Relaxed structures: P213 PtAl(110) on F-43m InAs(110)

3 cells of PtAl(110) on 4 of InAs(110), with [1-11] along [1-10]; the film is strained by +2.1% and +2.1% in the plane and −1.6% along its normal. The learned potential PET-MAD placed the film on the substrate, for up to three pairs of terminations. DFT then relaxed up to 6 Å on each side of the interface, with the rest of the substrate held and the rest of the film rigid, and the same atoms of each slab alone.

The interface (48 Al, 44 As, 44 In and 48 Pt atoms), relaxed in r2SCAN+rVV10:
184
Lattice="8.6093 0 0 0 12.1754 0 0 0 50.4" pbc="T T F"
As 2.158 1.722 7.225
As 6.462 1.722 7.225
As 2.158 7.81 7.225
As 6.462 7.81 7.225
In 0.003 0.433 7.957
In 4.308 0.433 7.957
In 0.003 6.521 7.957
In 4.308 6.521 7.957
In 2.162 3.034 9.536
In 6.467 3.034 9.536
In 2.162 9.122 9.536
In 6.467 9.122 9.536
As 0.009 4.554 9.659
As 4.314 4.554 9.659
As 0.009 10.642 9.659
As 4.314 10.642 9.659
In 0.003 0.021 11.811
In 4.308 0.021 11.811
As 2.156 1.553 11.752
As 6.461 1.553 11.752
In 0.003 6.109 11.811
In 4.308 6.109 11.811
As 2.156 7.641 11.752
As 6.461 7.641 11.752
In 2.152 3.044 13.928
In 6.457 3.044 13.928
As 0 4.566 13.928
As 4.305 4.566 13.928
In 2.152 9.132 13.928
In 6.457 9.132 13.928
As 0 10.653 13.928
As 4.305 10.653 13.928
In 0 0 16.08
In 4.305 0 16.08
As 2.152 1.522 16.08
As 6.457 1.522 16.08
In 0 6.088 16.08
In 4.305 6.088 16.08
As 2.152 7.61 16.08
As 6.457 7.61 16.08
In 2.152 3.044 18.233
In 6.457 3.044 18.233
As 0 4.566 18.233
As 4.305 4.566 18.233
In 2.152 9.132 18.233
In 6.457 9.132 18.233
As 0 10.653 18.233
As 4.305 10.653 18.233
In 0 0 20.385
In 4.305 0 20.385
As 2.152 1.522 20.385
As 6.457 1.522 20.385
In 0 6.088 20.385
In 4.305 6.088 20.385
As 2.152 7.61 20.385
As 6.457 7.61 20.385
In 2.152 3.044 22.537
In 6.457 3.044 22.537
As 0 4.566 22.537
As 4.305 4.566 22.537
In 2.152 9.132 22.537
In 6.457 9.132 22.537
As 0 10.653 22.537
As 4.305 10.653 22.537
As 2.089 1.458 24.631
As 6.472 7.559 24.62
In 4.285 0.019 24.668
As 6.445 1.524 24.703
In 0.043 6.085 24.659
In 4.251 6.141 24.679
In 8.558 12.135 24.71
As 2.129 7.683 24.763
In 2.084 3.006 26.716
In 6.547 9.142 26.697
In 6.381 3.098 26.827
As 4.187 4.525 26.763
As 8.578 4.593 26.815
As 4.336 10.609 26.753
As 0.076 10.659 26.923
In 2.191 9.048 27.084
In 8.216 6.492 28.604
As 5.669 7.491 28.574
As 2.478 1.688 29.038
In 4.674 11.82 29.051
As 6.524 1.892 29.155
In 7.894 11.733 29.179
In 3.994 5.145 29.313
As 2.339 7.578 29.398
Pt 0.362 1.853 30.441
Pt 6.317 5.942 30.512
Pt 3.221 9.919 30.482
Al 5.231 8.426 30.913
Pt 3.307 2.972 31.005
Al 2.261 0.147 31.07
Al 8.094 4.272 31.058
Pt 0.483 6.812 31.108
Pt 6.227 10.812 31.109
Al 5.375 1.316 31.544
Al 8.171 9.259 31.619
Al 2.426 5.27 31.745
Al 5.352 4.193 32.017
Al 8.146 0.064 32.083
Al 2.417 8.187 32.08
Pt 4.393 6.64 32.644
Al 1.345 2.546 32.708
Pt 7.288 2.525 32.694
Pt 1.45 10.612 32.686
Al 4.186 10.681 32.694
Al 7.08 6.597 32.777
Pt 3.375 0.926 33.229
Pt 6.199 9.006 33.334
Pt 0.485 4.973 33.369
Pt 3.341 3.904 33.742
Pt 6.142 12.055 33.729
Pt 0.429 7.967 33.771
Pt 0.48 0.747 34.412
Al 5.316 2.302 34.363
Pt 6.196 4.808 34.41
Al 2.456 6.364 34.386
Pt 3.322 8.912 34.398
Al 8.132 10.425 34.375
Al 8.19 3.175 35.024
Al 5.299 7.231 35.008
Al 2.446 11.313 35.003
Al 2.444 2.149 35.417
Al 5.299 10.281 35.428
Al 8.164 6.205 35.455
Pt 4.426 0.516 36.043
Pt 1.556 4.575 36.043
Pt 7.295 8.633 36.043
Al 7.099 0.505 36.067
Al 4.23 4.564 36.067
Al 1.36 8.622 36.067
Pt 6.22 2.934 36.701
Pt 3.35 6.993 36.701
Pt 0.481 11.051 36.701
Pt 0.458 1.909 37.109
Pt 6.197 5.967 37.109
Pt 3.327 10.026 37.109
Al 2.454 0.282 37.742
Al 8.193 4.34 37.742
Al 5.323 8.399 37.742
Pt 3.338 2.78 37.759
Pt 0.468 6.838 37.759
Pt 6.207 10.897 37.759
Al 5.313 1.146 38.363
Al 2.444 5.205 38.363
Al 8.183 9.263 38.363
Al 8.216 0.149 38.814
Al 5.346 4.208 38.814
Al 2.476 8.266 38.814
Al 1.333 2.564 39.473
Pt 7.297 2.554 39.464
Pt 4.427 6.613 39.464
Al 7.072 6.623 39.473
Pt 1.557 10.671 39.464
Al 4.203 10.681 39.473
Pt 3.314 0.91 40.06
Pt 0.444 4.969 40.06
Pt 6.183 9.027 40.06
Pt 3.35 3.91 40.416
Pt 0.48 7.969 40.416
Pt 6.22 12.027 40.416
Al 5.285 2.304 41.003
Al 2.416 6.363 41.003
Al 8.155 10.421 41.003
Pt 0.477 0.837 41.237
Pt 6.217 4.896 41.237
Pt 3.347 8.954 41.237
Al 8.221 3.191 41.934
Al 5.352 7.249 41.934
Al 2.482 11.307 41.934
Al 2.429 2.157 42.252
Al 8.168 6.215 42.252
Al 5.298 10.274 42.252
Pt 4.476 0.518 42.657
Pt 1.606 4.576 42.657
Pt 7.345 8.634 42.657
Al 7.079 0.509 42.795
Al 4.209 4.568 42.795
Al 1.34 8.626 42.795
Pt 6.093 2.803 43.199
Pt 3.224 6.861 43.199
Pt 0.354 10.919 43.199

The strained slab of P213 PtAl(110) alone (48 Al and 48 Pt atoms), relaxed in r2SCAN+rVV10:
96
Lattice="8.6093 0 0 0 12.1754 0 0 0 25.6" pbc="T T F"
Pt 0.577 1.968 6.513
Pt 6.316 6.027 6.513
Pt 3.446 10.085 6.513
Al 2.427 0.3 6.905
Al 8.167 4.359 6.905
Al 5.297 8.417 6.905
Pt 3.3 2.737 7.073
Pt 0.43 6.796 7.073
Pt 6.17 10.854 7.073
Al 5.3 1.15 7.442
Al 2.43 5.208 7.442
Al 8.17 9.267 7.441
Al 8.111 0.118 7.8
Al 5.241 4.176 7.8
Al 2.371 8.234 7.8
Pt 7.171 2.586 8.453
Pt 4.301 6.644 8.453
Pt 1.431 10.703 8.453
Al 1.342 2.574 8.707
Al 7.081 6.633 8.707
Al 4.212 10.691 8.707
Pt 3.36 0.893 9.286
Pt 0.49 4.952 9.286
Pt 6.23 9.01 9.286
Pt 3.319 3.957 9.655
Pt 0.449 8.016 9.655
Pt 6.189 12.074 9.655
Al 5.295 2.315 10.24
Al 2.426 6.373 10.24
Al 8.165 10.432 10.24
Pt 0.437 0.756 10.253
Pt 6.176 4.815 10.252
Pt 3.307 8.873 10.252
Al 8.127 3.151 10.879
Al 5.258 7.21 10.879
Al 2.388 11.268 10.879
Al 2.405 2.161 11.341
Al 8.144 6.219 11.341
Al 5.274 10.278 11.341
Pt 4.401 0.508 11.938
Pt 1.531 4.567 11.938
Pt 7.271 8.625 11.938
Al 7.075 0.497 11.963
Al 4.205 4.556 11.963
Al 1.335 8.614 11.963
Pt 6.196 2.926 12.597
Pt 3.326 6.985 12.597
Pt 0.456 11.043 12.597
Pt 0.433 1.901 13.005
Pt 6.173 5.959 13.005
Pt 3.303 10.018 13.005
Al 2.429 0.274 13.637
Al 8.169 4.332 13.637
Al 5.299 8.391 13.637
Pt 3.313 2.772 13.655
Pt 0.443 6.83 13.655
Pt 6.183 10.889 13.655
Al 5.289 1.138 14.259
Al 2.419 5.196 14.259
Al 8.159 9.255 14.259
Al 8.191 0.141 14.71
Al 5.321 4.2 14.71
Al 2.451 8.258 14.71
Pt 7.272 2.546 15.36
Al 1.308 2.556 15.369
Pt 4.402 6.604 15.36
Al 7.048 6.614 15.369
Pt 1.533 10.663 15.36
Al 4.178 10.673 15.369
Pt 3.289 0.902 15.956
Pt 0.419 4.961 15.956
Pt 6.159 9.019 15.956
Pt 3.326 3.902 16.312
Pt 0.456 7.961 16.312
Pt 6.195 12.019 16.312
Al 5.261 2.296 16.899
Al 2.391 6.355 16.899
Al 8.131 10.413 16.899
Pt 0.453 0.829 17.133
Pt 6.192 4.888 17.133
Pt 3.322 8.946 17.133
Al 8.197 3.182 17.829
Al 5.327 7.241 17.829
Al 2.457 11.299 17.829
Al 2.404 2.148 18.148
Al 8.144 6.207 18.148
Al 5.274 10.265 18.148
Pt 4.451 0.509 18.553
Pt 1.581 4.568 18.553
Pt 7.321 8.626 18.553
Al 7.055 0.501 18.691
Al 4.185 4.559 18.691
Al 1.315 8.618 18.691
Pt 6.069 2.794 19.095
Pt 3.199 6.853 19.095
Pt 0.329 10.911 19.095

The interface (48 Al, 44 As, 44 In and 48 Pt atoms), relaxed in r2SCAN+rVV10:
184
Lattice="8.6093 0 0 0 12.1754 0 0 0 50.4" pbc="T T F"
As 2.158 1.722 7.17
As 6.462 1.722 7.17
As 2.158 7.81 7.17
As 6.462 7.81 7.17
In 0.003 0.433 7.902
In 4.308 0.433 7.902
In 0.003 6.521 7.902
In 4.308 6.521 7.902
In 2.162 3.034 9.481
In 6.467 3.034 9.481
In 2.162 9.122 9.481
In 6.467 9.122 9.481
As 0.009 4.554 9.604
As 4.314 4.554 9.604
As 0.009 10.642 9.604
As 4.314 10.642 9.604
As 2.156 1.553 11.697
As 6.461 1.553 11.697
As 2.156 7.641 11.697
As 6.461 7.641 11.697
In 0.003 0.021 11.756
In 4.308 0.021 11.756
In 0.003 6.109 11.756
In 4.308 6.109 11.756
In 2.152 3.044 13.873
In 6.457 3.044 13.873
As 0 4.566 13.873
As 4.305 4.566 13.873
In 2.152 9.132 13.873
In 6.457 9.132 13.873
As 0 10.653 13.873
As 4.305 10.653 13.873
In 0 0 16.025
In 4.305 0 16.025
As 2.152 1.522 16.025
As 6.457 1.522 16.025
In 0 6.088 16.025
In 4.305 6.088 16.025
As 2.152 7.61 16.025
As 6.457 7.61 16.025
In 2.152 3.044 18.178
In 6.457 3.044 18.178
As 0 4.566 18.178
As 4.305 4.566 18.178
In 2.152 9.132 18.178
In 6.457 9.132 18.178
As 0 10.653 18.178
As 4.305 10.653 18.178
In 0 0 20.33
In 4.305 0 20.33
As 2.152 1.522 20.33
As 6.457 1.522 20.33
In 0 6.088 20.33
In 4.305 6.088 20.33
As 2.152 7.61 20.33
As 6.457 7.61 20.33
In 2.152 3.044 22.482
In 6.457 3.044 22.482
As 0 4.566 22.482
As 4.305 4.566 22.482
In 2.152 9.132 22.482
In 6.457 9.132 22.482
As 0 10.653 22.482
As 4.305 10.653 22.482
As 2.146 1.503 24.595
As 6.459 1.521 24.642
In 4.32 6.116 24.57
As 2.187 7.639 24.648
As 6.5 7.583 24.624
In 4.303 12.169 24.638
In 0.059 6.103 24.653
In 0.001 12.141 24.666
In 2.201 3.169 26.62
In 6.545 3.126 26.741
As 4.351 4.67 26.737
In 6.526 9.114 26.753
As 0.136 10.514 26.785
As 4.376 10.633 26.757
As 0.051 4.654 26.923
In 2.303 8.972 26.96
In 3.574 6.606 28.367
As 2.542 1.384 28.536
In 0.272 0.029 28.791
As 6.665 1.545 28.81
In 4.693 11.969 29.043
As 5.724 8.111 29.14
As 1.054 7.614 29.319
In 0.135 4.702 29.638
Pt 8.136 2.191 30.677
Pt 2.361 5.954 30.686
Pt 5.338 9.968 30.672
Al 2.123 1.994 30.825
Al 4.962 5.982 30.793
Al 7.837 10.093 30.829
Pt 6.941 7.62 31.3
Pt 4.027 3.638 31.39
Pt 1.11 11.72 31.355
Pt 6.885 4.641 31.636
Pt 1.155 8.671 31.583
Pt 4.018 0.468 31.708
Al 5.998 2.19 32.122
Al 3.126 10.275 32.101
Al 0.296 6.281 32.263
Pt 1.196 3.786 32.367
Pt 4.079 7.824 32.375
Pt 6.885 11.891 32.366
Al 0.28 1.335 32.96
Al 3.183 5.39 32.999
Al 6.037 9.435 33.007
Al 3.209 2.313 33.373
Al 6.052 6.39 33.375
Al 0.323 10.452 33.397
Pt 5.204 3.977 34.024
Al 7.838 3.966 33.99
Al 2.093 8.059 33.962
Pt 8.031 8.065 33.969
Pt 2.276 12.091 33.989
Al 4.956 12.083 34.008
Pt 6.929 1.566 34.599
Pt 1.207 5.633 34.624
Pt 4.054 9.7 34.606
Pt 1.215 2.6 35.057
Pt 4.078 6.663 35.065
Pt 6.954 10.72 35.073
Al 0.313 0.18 35.67
Pt 4.096 1.709 35.688
Al 3.189 4.229 35.672
Pt 6.976 5.778 35.695
Al 6.049 8.29 35.674
Pt 1.233 9.826 35.706
Al 6.064 3.356 36.299
Al 0.325 7.415 36.299
Al 3.195 11.473 36.299
Al 6.059 0.312 36.733
Al 0.319 4.37 36.733
Al 3.189 8.428 36.733
Pt 8.05 1.955 37.35
Pt 2.311 6.013 37.35
Pt 5.18 10.071 37.35
Al 2.115 1.966 37.374
Al 4.984 6.024 37.374
Al 7.854 10.083 37.374
Pt 4.105 3.595 38.008
Pt 6.975 7.654 38.008
Pt 1.235 11.712 38.008
Pt 4.095 0.559 38.396
Pt 6.965 4.618 38.396
Pt 1.225 8.676 38.396
Al 6.067 2.18 39.031
Al 0.327 6.239 39.031
Al 3.197 10.297 39.031
Pt 1.253 3.743 39.064
Pt 4.123 7.801 39.064
Pt 6.993 11.86 39.064
Al 0.346 1.358 39.693
Al 3.216 5.417 39.693
Al 6.086 9.475 39.693
Al 3.184 2.318 40.104
Al 6.053 6.376 40.104
Al 0.314 10.435 40.104
Al 7.872 3.937 40.686
Pt 5.178 4.003 40.667
Al 2.132 7.995 40.686
Pt 8.048 8.061 40.667
Pt 2.308 12.12 40.667
Al 5.002 12.054 40.686
Pt 7.009 1.555 41.425
Pt 1.27 5.613 41.425
Pt 4.14 9.671 41.425
Pt 1.193 2.49 41.936
Pt 4.063 6.548 41.936
Pt 6.933 10.607 41.936
Al 0.3 0.096 42.336
Al 3.169 4.154 42.336
Al 6.039 8.213 42.336
Pt 4.084 1.705 42.492
Pt 6.954 5.763 42.492
Pt 1.214 9.821 42.492
Al 6.013 3.379 42.924
Al 0.273 7.437 42.924
Al 3.143 11.496 42.924
Al 5.857 0.169 43.255
Al 0.117 4.227 43.255
Al 2.987 8.286 43.255

The strained slab of P213 PtAl(110) alone (48 Al and 48 Pt atoms), relaxed in r2SCAN+rVV10:
96
Lattice="8.6093 0 0 0 12.1754 0 0 0 25.6" pbc="T T F"
Al 2.121 1.893 6.55
Al 4.991 5.951 6.55
Al 7.86 10.01 6.55
Pt 8.217 2.022 6.684
Pt 2.478 6.081 6.684
Pt 5.348 10.139 6.684
Pt 3.995 3.558 7.102
Pt 6.865 7.616 7.102
Pt 1.125 11.675 7.102
Pt 4.044 0.507 7.441
Pt 6.914 4.566 7.441
Pt 1.175 8.625 7.441
Al 5.989 2.176 7.886
Al 0.249 6.234 7.886
Al 3.119 10.293 7.886
Pt 1.191 3.788 8.106
Pt 4.061 7.847 8.106
Pt 6.931 11.905 8.106
Al 0.308 1.244 8.809
Al 3.178 5.303 8.809
Al 6.048 9.361 8.809
Al 3.208 2.299 9.152
Al 6.077 6.357 9.152
Al 0.338 10.416 9.152
Al 7.833 3.958 9.749
Al 2.094 8.017 9.749
Al 4.963 12.075 9.749
Pt 5.159 3.95 9.803
Pt 8.029 8.008 9.803
Pt 2.289 12.067 9.803
Pt 6.929 1.561 10.377
Pt 1.19 5.619 10.377
Pt 4.059 9.678 10.377
Pt 1.218 2.593 10.822
Pt 4.088 6.651 10.822
Pt 6.958 10.71 10.822
Al 0.31 0.153 11.463
Pt 4.106 1.688 11.48
Al 3.18 4.211 11.463
Pt 6.975 5.747 11.48
Al 6.05 8.27 11.463
Pt 1.236 9.805 11.48
Al 6.074 3.336 12.077
Al 0.334 7.395 12.077
Al 3.204 11.453 12.077
Al 6.068 0.292 12.511
Al 0.329 4.35 12.511
Al 3.199 8.409 12.511
Pt 8.06 1.935 13.128
Pt 2.32 5.993 13.128
Pt 5.19 10.052 13.128
Al 2.124 1.946 13.152
Al 4.994 6.004 13.152
Al 7.864 10.063 13.152
Pt 4.115 3.575 13.787
Pt 6.984 7.634 13.787
Pt 1.245 11.692 13.787
Pt 4.104 0.539 14.174
Pt 6.974 4.598 14.174
Pt 1.235 8.656 14.174
Al 6.076 2.16 14.809
Pt 1.263 3.723 14.842
Al 0.337 6.219 14.809
Pt 4.133 7.781 14.842
Al 3.207 10.277 14.809
Pt 7.002 11.84 14.842
Al 0.356 1.338 15.471
Al 3.225 5.397 15.471
Al 6.095 9.455 15.471
Al 3.193 2.298 15.882
Al 6.063 6.356 15.882
Al 0.324 10.415 15.882
Pt 5.187 3.983 16.445
Pt 8.057 8.041 16.445
Pt 2.318 12.1 16.445
Al 7.882 3.917 16.464
Al 2.142 7.975 16.464
Al 5.012 12.034 16.464
Pt 7.019 1.535 17.203
Pt 1.279 5.593 17.203
Pt 4.149 9.652 17.203
Pt 1.203 2.47 17.714
Pt 4.072 6.528 17.714
Pt 6.942 10.587 17.714
Al 0.309 0.076 18.114
Al 3.179 4.134 18.114
Al 6.049 8.193 18.114
Pt 4.094 1.685 18.27
Pt 6.964 5.743 18.27
Pt 1.224 9.802 18.27
Al 6.022 3.359 18.702
Al 0.283 7.418 18.702
Al 3.152 11.476 18.702
Al 5.866 0.149 19.033
Al 0.127 4.208 19.033
Al 2.996 8.266 19.033

The interface (48 Al, 44 As, 44 In and 48 Pt atoms), relaxed in r2SCAN+rVV10:
184
Lattice="8.6093 0 0 0 12.1754 0 0 0 50.4" pbc="T T F"
As 2.158 1.722 7.129
As 6.462 1.722 7.129
As 2.158 7.81 7.129
As 6.462 7.81 7.129
In 0.003 0.433 7.862
In 4.308 0.433 7.862
In 0.003 6.521 7.862
In 4.308 6.521 7.862
In 2.162 3.034 9.441
In 6.467 3.034 9.441
In 2.162 9.122 9.441
In 6.467 9.122 9.441
As 0.009 4.554 9.563
As 4.314 4.554 9.563
As 0.009 10.642 9.563
As 4.314 10.642 9.563
In 0.003 0.021 11.715
In 4.308 0.021 11.715
As 2.156 1.553 11.656
As 6.461 1.553 11.656
In 0.003 6.109 11.715
In 4.308 6.109 11.715
As 2.156 7.641 11.656
As 6.461 7.641 11.656
In 2.152 3.044 13.832
In 6.457 3.044 13.832
As 0 4.566 13.832
As 4.305 4.566 13.832
In 2.152 9.132 13.832
In 6.457 9.132 13.832
As 0 10.653 13.832
As 4.305 10.653 13.832
In 0 0 15.985
In 4.305 0 15.985
As 2.152 1.522 15.985
As 6.457 1.522 15.985
In 0 6.088 15.985
In 4.305 6.088 15.985
As 2.152 7.61 15.985
As 6.457 7.61 15.985
In 2.152 3.044 18.137
In 6.457 3.044 18.137
As 0 4.566 18.137
As 4.305 4.566 18.137
In 2.152 9.132 18.137
In 6.457 9.132 18.137
As 0 10.653 18.137
As 4.305 10.653 18.137
In 0 0 20.289
In 4.305 0 20.289
As 2.152 1.522 20.289
As 6.457 1.522 20.289
In 0 6.088 20.289
In 4.305 6.088 20.289
As 2.152 7.61 20.289
As 6.457 7.61 20.289
In 2.152 3.044 22.442
In 6.457 3.044 22.442
As 0 4.566 22.442
As 4.305 4.566 22.442
In 2.152 9.132 22.442
In 6.457 9.132 22.442
As 0 10.653 22.442
As 4.305 10.653 22.442
In 4.349 0.038 24.536
As 2.123 1.423 24.522
In 0.025 6.124 24.525
As 6.477 1.557 24.628
In 4.264 6.137 24.593
As 6.467 7.588 24.565
As 2.123 7.693 24.649
In 8.55 12.103 24.663
As 4.313 10.545 26.546
In 2.232 3 26.581
As 0.057 4.486 26.574
As 4.265 4.602 26.738
In 6.499 9.059 26.739
In 6.427 3.13 26.763
In 2.002 9.293 26.791
As 8.466 10.812 26.988
In 0.257 6.124 28.567
As 6.409 7.259 28.715
In 4.835 11.828 28.707
As 2.12 1.607 28.841
As 2.294 7.747 28.909
As 6.188 1.884 29.111
In 4.169 5.759 29.126
In 8.47 0.328 29.253
Al 0.121 4.254 30.601
Al 5.693 8.594 30.57
Al 2.907 0.177 30.69
Pt 2.067 2.755 31.101
Al 4.735 2.832 31.143
Pt 7.843 6.68 31.127
Pt 4.905 10.832 31.169
Al 1.845 6.859 31.251
Al 7.494 10.816 31.257
Pt 3.844 5.175 31.686
Pt 6.656 1.129 31.76
Pt 0.851 9.193 31.805
Pt 0.853 0 32.046
Pt 6.72 4.121 32.113
Pt 3.788 8.187 32.146
Al 0.047 2.418 32.708
Al 5.772 6.488 32.677
Al 2.848 10.534 32.742
Pt 3.864 0.975 32.813
Pt 1.012 4.968 32.836
Pt 6.66 9.014 32.836
Al 2.932 3.359 33.43
Al 0.022 7.395 33.423
Al 5.772 11.506 33.457
Al 5.824 2.366 33.826
Al 2.971 6.381 33.83
Al 0.06 10.421 33.857
Al 1.83 0.697 34.43
Pt 7.786 0.661 34.434
Pt 4.904 4.734 34.432
Al 7.579 4.75 34.485
Pt 2.041 8.767 34.472
Al 4.688 8.824 34.499
Pt 0.929 3.088 35.085
Pt 6.664 7.156 35.07
Pt 3.785 11.239 35.074
Pt 3.8 2.068 35.512
Pt 0.935 6.124 35.494
Pt 6.658 10.186 35.508
Al 5.8 0.448 36.129
Pt 6.684 2.946 36.147
Al 2.93 4.506 36.129
Pt 3.814 7.004 36.147
Al 0.06 8.565 36.129
Pt 0.944 11.063 36.147
Al 0.046 1.31 36.768
Al 5.786 5.368 36.768
Al 2.916 9.427 36.768
Al 2.911 0.296 37.202
Al 0.041 4.354 37.202
Al 5.781 8.413 37.202
Pt 2.032 2.712 37.818
Al 4.706 2.7 37.843
Al 1.836 6.759 37.843
Pt 7.772 6.77 37.818
Pt 4.902 10.829 37.818
Al 7.576 10.817 37.843
Pt 6.681 1.067 38.441
Pt 3.812 5.125 38.441
Pt 0.942 9.184 38.441
Pt 0.957 0.056 38.885
Pt 6.697 4.115 38.885
Pt 3.827 8.173 38.885
Pt 3.823 0.889 39.515
Al 0.058 2.486 39.531
Pt 0.953 4.947 39.515
Al 5.798 6.544 39.531
Pt 6.693 9.006 39.515
Al 2.928 10.603 39.531
Al 2.882 3.301 40.151
Al 0.012 7.36 40.151
Al 5.751 11.418 40.151
Al 5.782 2.334 40.526
Al 2.913 6.392 40.526
Al 0.043 10.451 40.526
Pt 7.776 0.667 41.059
Pt 4.906 4.725 41.059
Pt 2.037 8.784 41.059
Al 1.935 0.703 41.356
Al 7.674 4.761 41.356
Al 4.805 8.82 41.356
Pt 0.965 3.095 41.98
Pt 6.705 7.154 41.98
Pt 3.835 11.212 41.98
Pt 3.837 2.201 42.206
Pt 0.968 6.259 42.206
Pt 6.707 10.318 42.206
Al 5.733 0.479 42.759
Pt 6.695 2.865 42.814
Al 2.863 4.537 42.759
Pt 3.825 6.923 42.814
Al 8.602 8.596 42.759
Pt 0.955 10.982 42.814
Al 0.016 1.197 43.321
Al 5.755 5.256 43.321
Al 2.885 9.314 43.321

The strained slab of P213 PtAl(110) alone (48 Al and 48 Pt atoms), relaxed in r2SCAN+rVV10:
96
Lattice="8.6093 0 0 0 12.1754 0 0 0 25.92" pbc="T T F"
Al 3.034 0.3 6.609
Al 0.165 4.359 6.609
Al 5.904 8.417 6.609
Pt 2.059 2.674 7.146
Pt 7.798 6.733 7.146
Pt 4.929 10.791 7.146
Al 4.657 2.812 7.2
Al 1.787 6.87 7.2
Al 7.527 10.929 7.2
Pt 6.535 1.086 7.752
Pt 3.665 5.144 7.752
Pt 0.795 9.203 7.752
Pt 0.918 0.068 8.007
Pt 6.658 4.126 8.007
Pt 3.788 8.185 8.007
Al 8.567 2.397 8.626
Al 5.697 6.455 8.626
Al 2.827 10.514 8.626
Pt 3.795 0.918 8.891
Pt 0.925 4.976 8.892
Pt 6.665 9.035 8.891
Al 2.896 3.353 9.415
Al 0.026 7.412 9.415
Al 5.766 11.47 9.415
Al 5.808 2.359 9.8
Al 2.938 6.418 9.8
Al 0.069 10.476 9.8
Al 1.784 0.688 10.441
Pt 7.76 0.661 10.435
Pt 4.89 4.72 10.435
Al 7.523 4.746 10.441
Pt 2.021 8.779 10.435
Al 4.654 8.805 10.441
Pt 0.904 3.093 11.042
Pt 6.644 7.152 11.042
Pt 3.774 11.21 11.042
Pt 3.778 2.065 11.51
Pt 0.908 6.123 11.51
Pt 6.648 10.182 11.51
Al 5.779 0.443 12.105
Pt 6.663 2.941 12.123
Al 2.909 4.502 12.105
Pt 3.793 7 12.123
Al 0.039 8.56 12.105
Pt 0.923 11.058 12.123
Al 0.025 1.305 12.744
Al 5.765 5.364 12.744
Al 2.895 9.422 12.744
Al 2.89 0.291 13.178
Al 0.02 4.35 13.178
Al 5.76 8.409 13.178
Pt 2.011 2.707 13.794
Al 4.685 2.696 13.819
Al 1.815 6.754 13.819
Pt 7.751 6.766 13.794
Pt 4.881 10.824 13.794
Al 7.555 10.813 13.819
Pt 6.66 1.062 14.417
Pt 3.791 5.121 14.417
Pt 0.921 9.179 14.417
Pt 0.936 0.052 14.861
Pt 6.676 4.11 14.861
Pt 3.806 8.169 14.861
Pt 3.802 0.884 15.49
Al 0.037 2.481 15.507
Pt 0.932 4.943 15.49
Al 5.777 6.54 15.507
Pt 6.672 9.001 15.49
Al 2.907 10.598 15.507
Al 2.861 3.296 16.127
Al 8.6 7.355 16.127
Al 5.73 11.414 16.127
Al 5.761 2.329 16.502
Al 2.892 6.388 16.502
Al 0.022 10.446 16.502
Pt 7.755 0.662 17.035
Pt 4.885 4.721 17.035
Pt 2.016 8.779 17.035
Al 1.914 0.698 17.332
Al 7.653 4.757 17.332
Al 4.784 8.815 17.332
Pt 0.944 3.091 17.956
Pt 6.684 7.149 17.956
Pt 3.814 11.208 17.956
Pt 3.816 2.196 18.182
Pt 0.947 6.255 18.182
Pt 6.686 10.313 18.182
Al 5.712 0.474 18.734
Al 2.842 4.533 18.734
Al 8.582 8.591 18.734
Pt 6.674 2.86 18.789
Pt 3.804 6.919 18.789
Pt 0.934 10.977 18.789
Al 8.604 1.193 19.296
Al 5.734 5.251 19.296
Al 2.865 9.31 19.296
